Relaxed point defects in Li12Al13O26 (P1)

Each is one defect in a periodic cell, named by the atoms that it adds and removes. Nearby atoms may have rearranged, and its site needn't be the most stable one. Unless it was free, the lattice is the bulk crystal's, which may come from another functional.

One O vacancy (Al26Li24O51), relaxed in r2SCAN:
101
Lattice="6.7995 -0.6243 -7.4171 0.0204 -6.8689 7.4234 5.4677 -1.8365 -22.259" pbc="T T T"
Li 11.784 -3.912 -27.391
Li 9.85 -3.233 -25.684
Li 11.272 -5.356 -25.106
O 10.777 -3.793 -23.958
Li 7.794 -2.537 -24.043
Li 9.166 -4.776 -23.378
Al 10.358 -2.196 -23.126
Li 10.709 -7.049 -22.778
O 8.683 -3.067 -22.317
O 10.332 -5.302 -21.743
Li 7.112 -4.126 -21.505
Li 8.656 -6.359 -21.1
Al 9.728 -3.728 -20.829
Li 10.293 -8.629 -20.583
O 6.675 -2.371 -20.559
O 8.259 -4.626 -20.028
O 9.131 -2.185 -19.903
O 9.837 -6.811 -19.452
Li 6.56 -5.592 -19.387
Al 7.614 -3.019 -19.061
O 11.337 -9.036 -18.989
Li 8.165 -7.9 -18.881
Al 9.242 -5.264 -18.545
O 6.196 -3.98 -18.384
Al 10.803 -7.559 -18.003
O 7.64 -6.229 -17.74
O 8.635 -3.736 -17.623
Li 5.537 -2.396 -17.41
O 9.342 -8.392 -17.175
O 10.173 -5.942 -17.07
Al 7.088 -4.554 -16.854
Li 8.146 -2.097 -16.446
Al 8.735 -6.817 -16.263
O 5.633 -5.617 -16.135
O 6.586 -3.141 -15.861
O 7.147 -7.697 -15.598
O 8.102 -5.305 -15.359
Al 5.047 -3.709 -15.121
O 9.661 -7.529 -14.785
Al 6.59 -6.105 -14.546
Li 7.616 -3.412 -14.265
O 4.393 -2.244 -14.179
Al 8.145 -8.405 -13.991
O 5.093 -6.869 -13.713
Li 9.252 -5.754 -13.698
O 6.016 -4.518 -13.65
O 7.58 -6.819 -13.129
O 7.329 -1.718 -13.089
Al 4.515 -5.329 -12.861
Li 5.594 -2.632 -12.579
Al 6.044 -7.696 -12.323
Li 7.186 -4.973 -12.067
O 3.954 -3.788 -11.914
Li 8.821 -7.346 -11.489
O 5.62 -6.07 -11.229
Li 3.57 -2.006 -10.854
O 7.149 -8.197 -10.766
O 6.85 -3.285 -10.829
O 8.253 -5.668 -10.326
Li 5.093 -4.132 -10.279
Li 6.057 -1.679 -10.135
Al 6.639 -6.803 -9.711
Al 7.783 -4.108 -9.538
O 5.028 -7.396 -9.079
O 4.704 -2.554 -9.095
O 6.272 -4.729 -8.637
Li 2.921 -3.561 -8.552
Al 4.197 -0.958 -8.271
O 7.762 -6.998 -8.185
Li 4.524 -5.896 -7.912
Al 5.458 -3.283 -7.641
O 2.562 -1.803 -7.446
Al 7.237 -5.452 -7.117
O 4.089 -4.114 -6.844
O 5.047 -1.687 -6.765
O 5.749 -6.214 -6.299
O 6.651 -3.832 -6.291
Al 3.536 -2.471 -5.949
Li 4.117 -7.403 -5.759
Al 5.162 -4.73 -5.378
O 2.084 -3.354 -5.129
O 2.989 -0.923 -5.03
Al 6.693 -7.044 -4.883
O 3.668 -5.577 -4.595
O 4.595 -3.173 -4.481
O 5.169 -7.788 -4.167
Al 1.464 -1.742 -4.194
O 6.234 -5.446 -3.843
Al 3.116 -4.019 -3.711
Al 4.631 -6.335 -3.151
O 2.442 -2.494 -2.728
O 3.18 -7.173 -2.315
O 3.992 -4.715 -2.227
O 5.669 -6.824 -1.664
Al 2.587 -5.613 -1.418
O 1.905 -3.974 -0.552
O 3.496 -6.265 0.07
Al 2.005 -7.145 0.887
O 1.433 -5.543 1.709
O 0.991 -6.919 4.124
Al 0.494 -5.456 5.203
